Relaxed structures from a DFT study of these cases:
- HfCl4 adsorbed on a full inhibitor layer of butylphosphonic acid (bound by BuPO3H2 + OH* → PC4H10O3* + H2O; 5.6 per nm²) on Cu2O(100) with 5.6 bridging OH per nm² (a model of copper's native oxide)
- the reaction [C4H9O3P]H* + HfCl4 → [C4H9O3P]HfCl3* + HCl at a full inhibitor layer of butylphosphonic acid (bound by BuPO3H2 + OH* → PC4H10O3* + H2O; 5.6 per nm²) on Cu2O(100) with 5.6 bridging OH per nm² (a model of copper's native oxide)
- the reaction HfCl4 → HfCl3* + Cl* at a full inhibitor layer of butylphosphonic acid (bound by BuPO3H2 + OH* → PC4H10O3* + H2O; 5.6 per nm²) on Cu2O(100) with 5.6 bridging OH per nm² (a model of copper's native oxide)
- HfCl4 adsorbed on a full inhibitor layer of butylphosphonic acid (bound by BuPO3H2 + OH* → PC4H10O3* + H2O; 5.6 per nm²), less one molecule per cell, on Cu2O(100) with 5.6 bridging OH per nm² (a model of copper's native oxide)
- the reaction O-H* + HfCl4 → O-HfCl3* + HCl at a full inhibitor layer of butylphosphonic acid (bound by BuPO3H2 + OH* → PC4H10O3* + H2O; 5.6 per nm²), less one molecule per cell, on Cu2O(100) with 5.6 bridging OH per nm² (a model of copper's native oxide)
- the reaction [C4H9O3P]H* + HfCl4 → [C4H9O3P]HfCl3* + HCl at a full inhibitor layer of butylphosphonic acid (bound by BuPO3H2 + OH* → PC4H10O3* + H2O; 5.6 per nm²), less one molecule per cell, on Cu2O(100) with 5.6 bridging OH per nm² (a model of copper's native oxide)

They can include metastable forms and reference structures, such as a clean host or a free molecule. Learned potentials proposed many of the starting structures, and made any amorphous part.

A slab (C32Cl4Cu64H88HfO56P8), relaxed in r2SCAN+rVV10 with the first 56 atoms held:
253
Lattice="11.9648 0 0 0 11.9648 0 0 0 35" pbc="T T F"
H 2.984 0.804 6.008
H 8.967 0.816 6.012
H 5.975 3.802 6.002
H 11.955 3.81 6.005
H 2.991 6.791 6.003
H 8.97 6.787 6
H 5.982 9.79 6.003
H 11.963 9.783 6.015
O 5.976 2.989 6.521
O 11.957 2.994 6.521
O 2.989 5.976 6.522
O 8.971 5.975 6.521
O 5.98 8.975 6.521
O 11.962 8.967 6.53
O 2.984 11.954 6.526
O 8.966 11.963 6.525
Cu 1.565 0.014 7.71
Cu 4.402 0.014 7.711
Cu 7.549 0.019 7.712
Cu 10.384 0.017 7.71
Cu 1.411 3.013 7.706
Cu 4.558 3.011 7.706
Cu 7.394 3.013 7.707
Cu 10.54 3.014 7.707
Cu 1.57 6.001 7.707
Cu 4.406 5.999 7.708
Cu 7.552 5.999 7.706
Cu 10.388 6.001 7.708
Cu 1.416 8.988 7.714
Cu 4.563 8.997 7.707
Cu 7.397 8.995 7.708
Cu 10.542 8.988 7.713
O 5.975 0.001 8.656
O 2.984 2.989 8.651
O 8.967 2.991 8.653
O 5.98 5.982 8.652
O 11.962 5.983 8.652
O 2.992 8.972 8.655
O 8.968 8.971 8.656
O 11.957 11.963 8.655
Cu 2.983 1.487 9.713
Cu 5.978 1.505 9.71
Cu 8.969 1.488 9.714
Cu 11.959 1.503 9.708
Cu 2.985 4.491 9.708
Cu 5.98 4.481 9.716
Cu 8.97 4.493 9.71
Cu 11.96 4.482 9.714
Cu 2.989 7.469 9.715
Cu 5.978 7.486 9.708
Cu 8.969 7.469 9.718
Cu 11.961 7.485 9.71
Cu 2.986 10.476 9.71
Cu 5.977 10.463 9.717
Cu 8.969 10.476 9.71
Cu 11.958 10.46 9.715
O 5.974 2.99 10.79
O 11.956 2.989 10.787
O 2.98 5.976 10.787
O 8.969 5.978 10.791
O 5.972 8.97 10.788
O 11.958 8.969 10.791
O 2.979 11.962 10.789
O 8.968 11.962 10.789
Cu 1.451 2.948 11.905
Cu 7.437 2.948 11.904
Cu 4.501 2.954 11.887
Cu 10.486 2.953 11.887
Cu 1.51 5.944 11.888
Cu 4.442 5.936 11.902
Cu 7.495 5.942 11.886
Cu 10.43 5.94 11.908
Cu 1.453 8.931 11.909
Cu 4.499 8.936 11.887
Cu 7.434 8.93 11.903
Cu 10.486 8.935 11.889
Cu 1.509 11.927 11.89
Cu 4.441 11.922 11.904
Cu 7.495 11.927 11.886
Cu 10.427 11.921 11.908
O 2.985 2.914 12.903
O 8.97 2.911 12.904
O 5.977 5.899 12.899
O 11.962 5.906 12.909
O 2.987 8.897 12.909
O 8.968 8.897 12.902
O 5.977 11.887 12.9
O 11.96 11.885 12.909
Cu 5.869 1.567 13.779
Cu 11.847 1.567 13.784
Cu 2.875 4.559 13.782
Cu 8.862 4.557 13.781
Cu 5.863 7.545 13.774
Cu 11.852 7.552 13.788
Cu 2.875 10.543 13.786
Cu 8.862 10.542 13.782
Cu 2.95 1.33 13.901
Cu 8.941 1.327 13.902
Cu 5.948 4.317 13.899
Cu 11.923 4.319 13.904
Cu 2.953 7.312 13.904
Cu 8.938 7.311 13.899
Cu 5.938 10.302 13.896
Cu 11.929 10.3 13.907
O 5.894 2.887 15.182
O 11.864 2.889 15.189
O 2.895 5.881 15.186
O 8.882 5.881 15.183
O 5.882 8.868 15.175
O 11.873 8.871 15.194
O 2.892 11.867 15.187
O 8.885 11.862 15.188
O 2.374 2.796 15.687
O 8.37 2.789 15.687
O 5.371 5.781 15.685
O 11.356 5.786 15.69
O 2.382 8.777 15.698
O 8.359 8.777 15.68
O 5.367 11.768 15.686
O 11.359 11.761 15.696
P 0.985 2.702 16.295
P 6.979 2.697 16.289
P 3.981 5.688 16.292
P 9.965 5.692 16.292
P 0.992 8.682 16.302
P 6.968 8.679 16.281
P 3.978 11.68 16.294
P 9.967 11.67 16.297
H 0.224 0.624 16.388
H 6.203 0.624 16.378
H 3.208 3.615 16.381
H 9.2 3.615 16.381
H 0.224 6.608 16.389
H 6.201 6.603 16.377
H 3.21 9.605 16.392
H 9.193 9.598 16.38
O 0.76 1.324 16.966
O 6.749 1.318 16.956
O 3.753 4.31 16.959
O 9.736 4.314 16.961
O 0.763 7.303 16.969
O 6.743 7.303 16.953
O 3.746 10.306 16.97
O 9.734 10.291 16.962
H 10.121 1.836 17.336
H 4.14 1.852 17.317
H 1.143 4.834 17.329
H 7.132 4.83 17.32
H 4.139 7.82 17.33
H 10.118 7.824 17.325
H 1.145 10.813 17.34
H 7.121 10.813 17.304
C 3.787 0.874 17.646
C 6.78 3.85 17.645
C 9.763 6.844 17.648
C 6.766 9.835 17.633
C 9.769 0.854 17.657
C 0.789 3.854 17.653
C 3.786 6.838 17.651
C 0.794 9.832 17.662
H 8.696 0.936 17.835
H 2.715 0.958 17.831
H 5.707 3.932 17.823
H 11.681 3.937 17.832
H 2.713 6.92 17.832
H 8.69 6.925 17.824
H 5.694 9.919 17.814
H 11.687 9.911 17.845
H 5.576 0.305 18.726
H 11.557 0.307 18.749
H 2.574 3.29 18.742
H 8.565 3.285 18.734
H 5.574 6.273 18.736
H 11.546 6.28 18.743
H 8.551 9.245 18.707
H 2.584 9.257 18.739
C 4.513 0.443 18.925
C 10.488 0.415 18.937
C 1.508 3.418 18.933
C 7.499 3.415 18.925
C 4.507 6.397 18.929
C 10.479 6.409 18.931
C 1.521 9.394 18.939
C 7.491 9.403 18.91
H 4.124 5.421 19.247
H 10.117 11.398 19.248
H 1.121 2.446 19.259
H 7.111 2.445 19.252
H 10.091 5.437 19.257
H 1.13 8.425 19.269
H 7.085 8.449 19.261
H 4.122 11.442 19.262
H 7.664 11.429 19.598
H 10.583 2.416 19.713
H 4.66 2.458 19.654
H 1.638 5.427 19.683
H 7.634 5.424 19.674
H 4.631 8.399 19.699
H 10.609 8.418 19.677
H 1.668 11.404 19.683
C 4.345 1.477 20.032
C 1.323 4.441 20.049
C 7.314 4.44 20.039
C 10.29 7.433 20.044
C 7.35 10.458 20
C 10.282 1.421 20.065
C 4.318 7.408 20.053
C 1.353 10.42 20.054
H 9.213 1.495 20.295
H 3.282 1.576 20.276
H 0.256 4.533 20.281
H 6.248 4.535 20.267
H 3.251 7.495 20.285
H 9.223 7.526 20.271
H 0.289 10.518 20.297
H 6.294 10.567 20.27
H 9.227 10.025 21.016
H 0.164 1.029 21.135
H 6.2 1.071 21.086
H 3.168 4.037 21.117
H 9.153 4.028 21.117
H 0.166 7.03 21.123
H 6.164 7.013 21.126
H 3.208 10.013 21.108
C 8.163 10.137 21.242
C 5.128 1.137 21.292
C 11.054 1.072 21.33
C 2.094 4.094 21.314
C 8.078 4.088 21.307
C 5.088 7.049 21.316
C 11.056 7.09 21.315
C 2.135 10.074 21.313
H 10.752 0.097 21.723
H 4.812 0.175 21.703
H 1.782 3.125 21.713
H 7.76 3.118 21.699
H 4.789 6.068 21.695
H 10.739 6.124 21.717
H 1.823 9.107 21.718
H 7.825 9.214 21.718
H 8.079 10.958 21.965
H 10.883 1.812 22.115
H 4.986 1.893 22.068
H 1.935 4.842 22.093
H 7.916 4.832 22.09
H 4.912 7.78 22.108
H 10.894 7.843 22.09
H 1.986 10.825 22.092
Cl 8.073 1.097 23.887
Cl 5.633 10.125 23.853
Cl 9.372 9.529 24.504
Hf 7.589 10.973 24.739
Cl 7.236 11.237 26.992

A slab (C32Cl4Cu64H88HfO56P8), relaxed in r2SCAN+rVV10 with the first 56 atoms held:
253
Lattice="11.9648 0 0 0 11.9648 0 0 0 35" pbc="T T F"
H 2.984 0.804 6.008
H 8.967 0.816 6.012
H 5.975 3.802 6.002
H 11.955 3.81 6.005
H 2.991 6.791 6.003
H 8.97 6.787 6
H 5.982 9.79 6.003
H 11.963 9.783 6.015
O 5.976 2.989 6.521
O 11.957 2.994 6.521
O 2.989 5.976 6.522
O 8.971 5.975 6.521
O 5.98 8.975 6.521
O 11.962 8.967 6.53
O 2.984 11.954 6.526
O 8.966 11.963 6.525
Cu 1.565 0.014 7.71
Cu 4.402 0.014 7.711
Cu 7.549 0.019 7.712
Cu 10.384 0.017 7.71
Cu 1.411 3.013 7.706
Cu 4.558 3.011 7.706
Cu 7.394 3.013 7.707
Cu 10.54 3.014 7.707
Cu 1.57 6.001 7.707
Cu 4.406 5.999 7.708
Cu 7.552 5.999 7.706
Cu 10.388 6.001 7.708
Cu 1.416 8.988 7.714
Cu 4.563 8.997 7.707
Cu 7.397 8.995 7.708
Cu 10.542 8.988 7.713
O 5.975 0.001 8.656
O 2.984 2.989 8.651
O 8.967 2.991 8.653
O 5.98 5.982 8.652
O 11.962 5.983 8.652
O 2.992 8.972 8.655
O 8.968 8.971 8.656
O 11.957 11.963 8.655
Cu 2.983 1.487 9.713
Cu 5.978 1.505 9.71
Cu 8.969 1.488 9.714
Cu 11.959 1.503 9.708
Cu 2.985 4.491 9.708
Cu 5.98 4.481 9.716
Cu 8.97 4.493 9.71
Cu 11.96 4.482 9.714
Cu 2.989 7.469 9.715
Cu 5.978 7.486 9.708
Cu 8.969 7.469 9.718
Cu 11.961 7.485 9.71
Cu 2.986 10.476 9.71
Cu 5.977 10.463 9.717
Cu 8.969 10.476 9.71
Cu 11.958 10.46 9.715
O 5.972 2.99 10.79
O 11.96 2.989 10.787
O 2.98 5.977 10.788
O 8.968 5.978 10.791
O 5.974 8.97 10.788
O 11.961 8.97 10.791
O 2.983 11.962 10.789
O 8.968 11.962 10.788
Cu 1.455 2.957 11.904
Cu 4.499 2.966 11.888
Cu 7.436 2.958 11.904
Cu 10.487 2.967 11.885
Cu 4.442 5.942 11.904
Cu 10.429 5.948 11.909
Cu 1.511 5.956 11.891
Cu 7.494 5.95 11.887
Cu 1.456 8.937 11.909
Cu 4.501 8.944 11.886
Cu 7.438 8.935 11.901
Cu 10.487 8.944 11.888
Cu 1.511 11.936 11.886
Cu 4.445 11.931 11.903
Cu 7.495 11.94 11.884
Cu 10.431 11.928 11.902
O 2.986 2.934 12.909
O 8.971 2.938 12.902
O 5.976 5.911 12.903
O 11.962 5.926 12.912
O 2.99 8.91 12.91
O 8.97 8.907 12.903
O 5.98 11.909 12.902
O 11.962 11.899 12.905
Cu 5.858 1.589 13.781
Cu 11.856 1.585 13.777
Cu 2.876 4.579 13.792
Cu 8.861 4.579 13.787
Cu 5.871 7.559 13.775
Cu 11.846 7.57 13.791
Cu 2.871 10.559 13.781
Cu 8.862 10.557 13.775
Cu 2.955 1.348 13.904
Cu 8.948 1.354 13.896
Cu 5.938 4.333 13.907
Cu 11.936 4.343 13.908
Cu 2.959 7.327 13.909
Cu 8.944 7.325 13.906
Cu 5.956 10.323 13.894
Cu 11.933 10.314 13.905
O 5.877 2.904 15.193
O 11.883 2.907 15.184
O 2.901 5.901 15.198
O 8.881 5.897 15.195
O 5.9 8.886 15.171
O 11.867 8.888 15.198
O 2.892 11.88 15.187
O 8.894 11.885 15.174
O 2.393 2.818 15.695
O 8.355 2.817 15.687
O 5.375 5.797 15.701
O 11.354 5.796 15.707
O 2.376 8.786 15.696
O 8.375 8.789 15.683
O 5.367 11.784 15.682
O 11.369 11.78 15.68
P 1.001 2.717 16.293
P 6.967 2.713 16.295
P 3.984 5.714 16.307
P 9.961 5.704 16.306
P 0.987 8.697 16.305
P 6.982 8.698 16.281
P 3.979 11.687 16.291
P 9.977 11.695 16.282
H 0.237 0.639 16.374
H 6.201 0.637 16.376
H 3.217 3.642 16.402
H 9.186 3.633 16.39
H 0.217 6.623 16.401
H 6.206 6.624 16.384
H 3.208 9.61 16.38
H 9.205 9.621 16.376
O 0.776 1.335 16.954
O 6.748 1.33 16.956
O 3.747 4.342 16.986
O 9.729 4.326 16.973
O 0.756 7.323 16.979
O 6.749 7.326 16.958
O 3.755 10.307 16.956
O 9.741 10.321 16.955
H 4.136 1.852 17.335
H 10.136 1.868 17.308
H 1.144 4.846 17.337
H 7.123 4.838 17.347
H 10.112 7.836 17.341
H 4.147 7.853 17.325
H 1.149 10.833 17.334
H 7.131 10.84 17.286
C 9.785 0.889 17.636
C 6.783 9.863 17.624
C 3.784 0.87 17.654
C 0.793 3.863 17.655
C 6.767 3.856 17.66
C 3.795 6.876 17.658
C 9.758 6.855 17.665
C 0.795 9.853 17.66
H 2.712 0.95 17.836
H 8.713 0.971 17.817
H 5.694 3.939 17.838
H 11.685 3.94 17.833
H 8.685 6.937 17.842
H 2.724 6.96 17.844
H 5.712 9.943 17.812
H 11.688 9.937 17.841
H 5.573 0.31 18.736
H 11.577 0.346 18.722
H 2.578 3.29 18.74
H 8.55 3.286 18.747
H 5.587 6.301 18.731
H 2.584 9.302 18.749
H 8.577 9.283 18.69
H 11.541 6.278 18.75
C 4.506 0.427 18.93
C 10.509 0.455 18.914
C 1.513 3.424 18.934
C 7.482 3.402 18.936
C 4.526 6.449 18.935
C 10.478 6.421 18.946
C 1.516 9.418 18.94
C 7.519 9.446 18.9
H 7.102 2.421 19.24
H 4.128 11.413 19.246
H 10.14 11.439 19.229
H 1.123 2.455 19.262
H 4.13 5.488 19.281
H 10.081 5.456 19.281
H 1.139 8.441 19.26
H 7.115 8.497 19.268
H 4.676 8.471 19.641
H 7.682 11.486 19.551
H 4.629 2.426 19.705
H 10.602 2.458 19.683
H 1.653 5.434 19.678
H 7.609 5.391 19.741
H 10.632 8.435 19.671
H 1.628 11.423 19.701
C 10.305 1.463 20.039
C 1.338 4.45 20.048
C 4.374 7.493 20.036
C 7.391 10.517 19.976
C 4.313 1.436 20.057
C 7.284 4.397 20.073
C 10.314 7.457 20.053
C 1.318 10.433 20.06
H 3.246 1.523 20.285
H 9.238 1.533 20.271
H 0.274 4.545 20.288
H 6.214 4.488 20.292
H 3.315 7.589 20.299
H 9.252 7.559 20.301
H 0.25 10.516 20.287
H 6.342 10.618 20.27
H 9.298 10.126 20.949
H 6.253 7.099 21.048
H 6.155 1.025 21.132
H 0.193 1.086 21.108
H 3.191 4.05 21.106
H 0.206 7.038 21.093
H 3.16 10.038 21.14
H 9.113 3.978 21.165
C 8.242 10.236 21.205
C 5.079 1.074 21.322
C 11.082 1.119 21.302
C 8.034 4.008 21.339
C 2.118 4.106 21.309
C 11.103 7.122 21.311
C 5.187 7.174 21.282
C 2.084 10.086 21.328
H 4.768 0.099 21.706
H 10.79 0.141 21.693
H 7.73 3.018 21.688
H 1.809 3.138 21.713
H 4.883 6.221 21.723
H 10.777 6.17 21.741
H 1.775 9.114 21.721
H 7.926 9.3 21.681
H 8.156 11.047 21.932
H 5.066 7.947 22.045
H 4.912 1.81 22.112
H 10.906 1.856 22.089
H 7.844 4.718 22.146
H 1.964 4.856 22.088
H 10.977 7.892 22.076
H 1.914 10.83 22.11
Cl 8.133 7.182 23.659
Cl 10.16 10.345 24.173
Cl 6.326 10.476 24.301
Hf 8.219 9.226 24.719
Cl 8.28 8.811 26.977

A slab (C32Cl4Cu64H88HfO56P8), relaxed in r2SCAN+rVV10 with the first 56 atoms held:
253
Lattice="11.9648 0 0 0 11.9648 0 0 0 35" pbc="T T F"
H 2.984 0.804 6.008
H 8.967 0.816 6.012
H 5.975 3.802 6.002
H 11.955 3.81 6.005
H 2.991 6.791 6.003
H 8.97 6.787 6
H 5.982 9.79 6.003
H 11.963 9.783 6.015
O 5.976 2.989 6.521
O 11.957 2.994 6.521
O 2.989 5.976 6.522
O 8.971 5.975 6.521
O 5.98 8.975 6.521
O 11.962 8.967 6.53
O 2.984 11.954 6.526
O 8.966 11.963 6.525
Cu 1.565 0.014 7.71
Cu 4.402 0.014 7.711
Cu 7.549 0.019 7.712
Cu 10.384 0.017 7.71
Cu 1.411 3.013 7.706
Cu 4.558 3.011 7.706
Cu 7.394 3.013 7.707
Cu 10.54 3.014 7.707
Cu 1.57 6.001 7.707
Cu 4.406 5.999 7.708
Cu 7.552 5.999 7.706
Cu 10.388 6.001 7.708
Cu 1.416 8.988 7.714
Cu 4.563 8.997 7.707
Cu 7.397 8.995 7.708
Cu 10.542 8.988 7.713
O 5.975 0.001 8.656
O 2.984 2.989 8.651
O 8.967 2.991 8.653
O 5.98 5.982 8.652
O 11.962 5.983 8.652
O 2.992 8.972 8.655
O 8.968 8.971 8.656
O 11.957 11.963 8.655
Cu 2.983 1.487 9.713
Cu 5.978 1.505 9.71
Cu 8.969 1.488 9.714
Cu 11.959 1.503 9.708
Cu 2.985 4.491 9.708
Cu 5.98 4.481 9.716
Cu 8.97 4.493 9.71
Cu 11.96 4.482 9.714
Cu 2.989 7.469 9.715
Cu 5.978 7.486 9.708
Cu 8.969 7.469 9.718
Cu 11.961 7.485 9.71
Cu 2.986 10.476 9.71
Cu 5.977 10.463 9.717
Cu 8.969 10.476 9.71
Cu 11.958 10.46 9.715
O 5.976 2.991 10.791
O 11.955 2.99 10.788
O 2.98 5.977 10.789
O 8.968 5.978 10.792
O 5.973 8.97 10.789
O 11.959 8.97 10.792
O 2.979 11.962 10.79
O 8.97 11.963 10.79
Cu 1.451 2.971 11.907
Cu 4.502 2.978 11.887
Cu 7.437 2.972 11.909
Cu 10.485 2.981 11.889
Cu 1.51 5.969 11.891
Cu 4.441 5.958 11.907
Cu 7.494 5.968 11.89
Cu 10.427 5.962 11.913
Cu 1.453 8.952 11.913
Cu 4.501 8.96 11.889
Cu 7.434 8.95 11.907
Cu 10.487 8.958 11.892
Cu 4.442 11.944 11.905
Cu 10.428 11.943 11.91
Cu 1.508 11.952 11.891
Cu 7.496 11.951 11.887
O 2.986 2.957 12.905
O 8.971 2.962 12.91
O 5.976 5.944 12.906
O 11.961 5.951 12.913
O 2.988 8.939 12.913
O 8.969 8.935 12.906
O 5.979 11.93 12.901
O 11.96 11.929 12.913
Cu 5.867 1.61 13.782
Cu 11.842 1.613 13.788
Cu 2.876 4.602 13.787
Cu 8.854 4.606 13.794
Cu 5.862 7.589 13.784
Cu 11.85 7.595 13.796
Cu 2.865 10.586 13.789
Cu 8.863 10.582 13.783
Cu 2.95 1.375 13.904
Cu 8.953 1.377 13.905
Cu 5.954 4.364 13.907
Cu 11.925 4.368 13.91
Cu 2.964 7.357 13.911
Cu 8.937 7.353 13.909
Cu 5.947 10.347 13.899
Cu 11.939 10.345 13.912
O 5.898 2.93 15.186
O 11.864 2.937 15.192
O 2.908 5.924 15.191
O 8.874 5.927 15.199
O 5.887 8.916 15.181
O 11.879 8.916 15.199
O 2.886 11.911 15.189
O 8.899 11.908 15.183
O 2.375 2.846 15.684
O 8.374 2.838 15.692
O 5.383 5.825 15.697
O 11.348 5.835 15.698
O 2.388 8.815 15.704
O 8.362 8.821 15.684
O 5.363 11.815 15.677
O 11.373 11.806 15.694
P 6.983 2.736 16.292
P 0.988 2.753 16.296
P 3.991 5.731 16.298
P 9.96 5.74 16.306
P 0.997 8.723 16.308
P 6.972 8.73 16.288
P 3.977 11.724 16.292
P 9.981 11.714 16.293
H 0.236 0.673 16.391
H 6.207 0.664 16.373
H 3.214 3.661 16.385
H 9.202 3.664 16.396
H 0.221 6.653 16.399
H 6.211 6.655 16.393
H 3.217 9.647 16.394
H 9.203 9.643 16.38
O 6.759 1.352 16.95
O 0.766 1.376 16.969
O 3.761 4.351 16.964
O 9.733 4.363 16.978
O 0.765 7.345 16.977
O 6.743 7.359 16.969
O 9.747 10.335 16.958
O 3.751 10.351 16.97
H 4.14 1.897 17.316
H 10.128 1.882 17.332
H 1.145 4.886 17.328
H 7.126 4.862 17.345
H 4.14 7.862 17.34
H 10.112 7.873 17.339
H 1.15 10.856 17.345
H 7.126 10.871 17.298
C 3.787 0.918 17.645
C 6.776 9.894 17.634
C 9.782 0.898 17.653
C 0.793 3.906 17.653
C 6.777 3.877 17.659
C 3.793 6.878 17.66
C 9.759 6.893 17.664
C 0.802 9.873 17.669
H 2.715 1.002 17.828
H 8.709 0.974 17.836
H 5.704 3.952 17.838
H 11.686 3.988 17.835
H 2.721 6.955 17.844
H 8.686 6.974 17.841
H 5.705 9.977 17.82
H 11.695 9.951 17.854
H 5.576 0.361 18.73
H 11.576 0.351 18.736
H 2.58 3.341 18.738
H 8.564 3.309 18.742
H 5.585 6.311 18.736
H 2.595 9.301 18.742
H 8.567 9.321 18.707
H 11.543 6.331 18.755
C 4.51 0.487 18.925
C 10.508 0.462 18.93
C 7.498 3.429 18.935
C 1.515 3.472 18.933
C 4.52 6.439 18.935
C 10.477 6.461 18.946
C 1.532 9.436 18.944
C 7.508 9.476 18.912
H 7.116 2.451 19.247
H 10.137 11.446 19.245
H 1.128 2.502 19.262
H 4.136 5.466 19.259
H 10.09 5.491 19.276
H 1.143 8.467 19.275
H 7.107 8.522 19.272
H 4.127 11.48 19.254
H 7.659 11.511 19.581
H 4.647 2.496 19.673
H 10.61 2.464 19.699
H 7.625 5.425 19.719
H 1.653 5.483 19.676
H 4.647 8.446 19.688
H 10.61 8.473 19.685
H 1.682 11.446 19.687
C 4.325 1.512 20.038
C 1.337 4.499 20.046
C 7.364 10.538 19.995
C 10.308 1.47 20.055
C 7.306 4.433 20.065
C 4.343 7.457 20.055
C 10.294 7.49 20.057
C 1.365 10.463 20.058
H 9.241 1.546 20.287
H 3.258 1.609 20.264
H 6.239 4.523 20.292
H 0.272 4.594 20.281
H 3.279 7.542 20.301
H 9.228 7.583 20.291
H 0.302 10.562 20.302
H 6.31 10.635 20.275
H 9.26 10.165 20.997
H 0.195 1.084 21.122
H 6.161 1.094 21.119
H 9.146 4.024 21.14
H 3.185 4.093 21.109
H 0.175 7.082 21.123
H 6.207 7.073 21.099
H 3.22 10.052 21.112
C 8.196 10.249 21.234
C 11.085 1.125 21.318
C 5.086 1.16 21.307
C 8.07 4.063 21.328
C 2.112 4.155 21.309
C 5.134 7.113 21.308
C 11.068 7.152 21.324
C 2.148 10.116 21.317
H 4.762 0.194 21.703
H 10.785 0.151 21.714
H 7.765 3.082 21.7
H 1.798 3.189 21.714
H 4.843 6.137 21.706
H 10.746 6.192 21.738
H 1.834 9.151 21.725
H 7.892 9.298 21.685
H 8.082 11.045 21.974
H 4.928 1.908 22.087
H 10.916 1.867 22.102
H 7.895 4.789 22.123
H 1.959 4.907 22.086
H 4.974 7.854 22.094
H 10.919 7.912 22.094
H 2.001 10.869 22.095
Cl 8.055 7.233 23.746
Cl 5.705 10.233 23.888
Cl 9.449 10.653 24.607
Hf 7.615 9.263 24.746
Cl 7.229 8.857 26.973
